Relaxed surfaces of Rh3SbTe2 (Cmcm)

Miller indices refer to the conventional cell with roughly a = 11.9 Å, b = 6.9 Å, c = 5.6 Å. A slab's termination, or an adsorbate's site, needn't be the most stable one. Unless it was free, the lattice is the bulk crystal's, which may come from another functional.

A (100) slab with H added as an adsorbate (1 H, 12 Rh, 4 Sb and 8 Te atoms), relaxed in RPBE with the first 16 atoms held:
25
Lattice="5.7191 0 0 0 7.0258 0 0 0 24.504" pbc="T T F"
Te 4.289 2.18 5.811
Te 1.43 4.846 5.811
Rh 0 0 6.289
Rh 2.86 0 6.289
Rh 0 3.513 7.774
Rh 2.86 3.513 7.774
Sb 1.43 1.201 8.061
Sb 4.289 5.825 8.061
Te 4.289 2.33 9.891
Te 1.43 4.695 9.891
Rh 0 0 10.025
Rh 2.86 0 10.025
Rh 0 3.513 11.979
Rh 2.86 3.513 11.979
Te 1.43 1.182 12.113
Te 4.289 5.843 12.113
Sb 1.43 4.75 13.905
Sb 4.289 2.358 14.01
Rh 2.862 0.026 14.183
Rh 5.717 0.027 14.184
Rh 0.029 3.666 15.8
Rh 2.83 3.666 15.8
Te 1.43 1.36 16.117
Te 4.29 5.831 16.244
H 1.429 4.296 16.679

A (100) slab with H added as an adsorbate (1 H, 12 Rh, 4 Sb and 8 Te atoms), relaxed in RPBE with the first 16 atoms held:
25
Lattice="5.7191 0 0 0 7.0258 0 0 0 24.504" pbc="T T F"
Te 4.289 2.18 5.811
Te 1.43 4.846 5.811
Rh 0 0 6.289
Rh 2.86 0 6.289
Rh 0 3.513 7.774
Rh 2.86 3.513 7.774
Sb 1.43 1.201 8.061
Sb 4.289 5.825 8.061
Te 4.289 2.33 9.891
Te 1.43 4.695 9.891
Rh 0 0 10.025
Rh 2.86 0 10.025
Rh 0 3.513 11.979
Rh 2.86 3.513 11.979
Te 1.43 1.182 12.113
Te 4.289 5.843 12.113
Sb 4.199 2.285 13.926
Sb 1.52 4.741 13.926
Rh 0 0 14.216
Rh 2.86 0 14.212
Rh 0 3.513 15.651
Rh 2.86 3.513 15.758
Te 1.426 1.313 16.174
Te 4.293 5.713 16.174
H 0 3.513 17.232

A (100) slab (12 Rh, 4 Sb and 8 Te atoms), relaxed in RPBE with the first 16 atoms held:
24
Lattice="5.7191 0 0 0 7.0258 0 0 0 24.504" pbc="T T F"
Te 4.289 2.18 5.811
Te 1.43 4.846 5.811
Rh 0 0 6.289
Rh 2.86 0 6.289
Rh 0 3.513 7.774
Rh 2.86 3.513 7.774
Sb 1.43 1.201 8.061
Sb 4.289 5.825 8.061
Te 4.289 2.33 9.891
Te 1.43 4.695 9.891
Rh 0 0 10.025
Rh 2.86 0 10.025
Rh 0 3.513 11.979
Rh 2.86 3.513 11.979
Te 1.43 1.182 12.113
Te 4.289 5.843 12.113
Sb 4.289 2.312 13.949
Sb 1.43 4.713 13.95
Rh 0 0.001 14.23
Rh 2.86 0 14.23
Rh 0.001 3.511 15.724
Rh 2.858 3.511 15.724
Te 1.43 1.33 16.196
Te 4.29 5.694 16.193
